Relaxed crystal structures

NaPt3Si2 (Imm2), relaxed in r2SCAN:
{"group": "Imm2", "cell": {"a": 6.977, "b": 9.808, "c": 5.798}, "sites": [["Na", "2a", 0, 0, 0], ["Na", "2b", 0, 0.5, 0.4415], ["Pt", "4c", 0.2196, 0, 0.4836], ["Pt", "8e", 0.2032, 0.2488, 0.2316], ["Si", "4d", 0, 0.1892, 0.5542], ["Si", "4d", 0, 0.3438, 0.9302]]}

Ni3RhSi2 (Pmc21), relaxed in r2SCAN:
{"group": "Pmc2_1", "cell": {"a": 3.599, "b": 6.893, "c": 5.549}, "sites": [["Ni", "2a", 0, 0.0738, 0], ["Ni", "2a", 0, 0.3004, 0.3976], ["Ni", "2b", 0.5, 0.1874, 0.6882], ["Rh", "2b", 0.5, 0.4244, 0.078], ["Si", "2a", 0, 0.3767, 0.7925], ["Si", "2b", 0.5, 0.1195, 0.2892]]}

LaCu3Si2 (C2/m), relaxed in r2SCAN:
{"group": "C2/m", "cell": {"a": 15.031, "b": 4.011, "c": 7.13, "beta": 114.08}, "sites": [["La", "4i", 0.1542, 0, 0.0785], ["Cu", "4i", 0.0301, 0, 0.3626], ["Cu", "4i", 0.315, 0, 0.5529], ["Cu", "4i", 0.4094, 0, 0.3409], ["Si", "4i", 0.1826, 0, 0.6572], ["Si", "4i", 0.4798, 0, 0.8194]]}

LaCu3Si2 (P6/mmm), relaxed in r2SCAN:
{"group": "P6/mmm", "cell": {"a": 5.468, "c": 3.701}, "sites": [["La", "1a", 0, 0, 0], ["Si", "2c", "1/3", "2/3", 0], ["Cu", "3g", 0.5, 0, 0.5]]}

WRu3Si2 (P21/m), relaxed in r2SCAN:
{"group": "P2_1/m", "cell": {"a": 6.118, "b": 3.781, "c": 7.046, "beta": 89.57}, "sites": [["W", "2e", 0.0266, 0.25, 0.6691], ["Ru", "2e", 0.5167, 0.25, 0.8273], ["Ru", "2e", 0.1446, 0.25, 0.0642], ["Ru", "2e", 0.6521, 0.25, 0.4386], ["Si", "2e", 0.748, 0.25, 0.1137], ["Si", "2e", 0.2761, 0.25, 0.3689]]}

NaPt3Si2 (Imma), relaxed in r2SCAN:
{"group": "Imma", "cell": {"a": 7.007, "b": 9.815, "c": 5.783}, "sites": [["Na", "4e", 0, 0.25, 0.7814], ["Pt", "4c", 0.25, 0.25, 0.25], ["Pt", "8f", 0.2031, 0, 0], ["Si", "8h", 0, 0.4237, 0.3137]]}
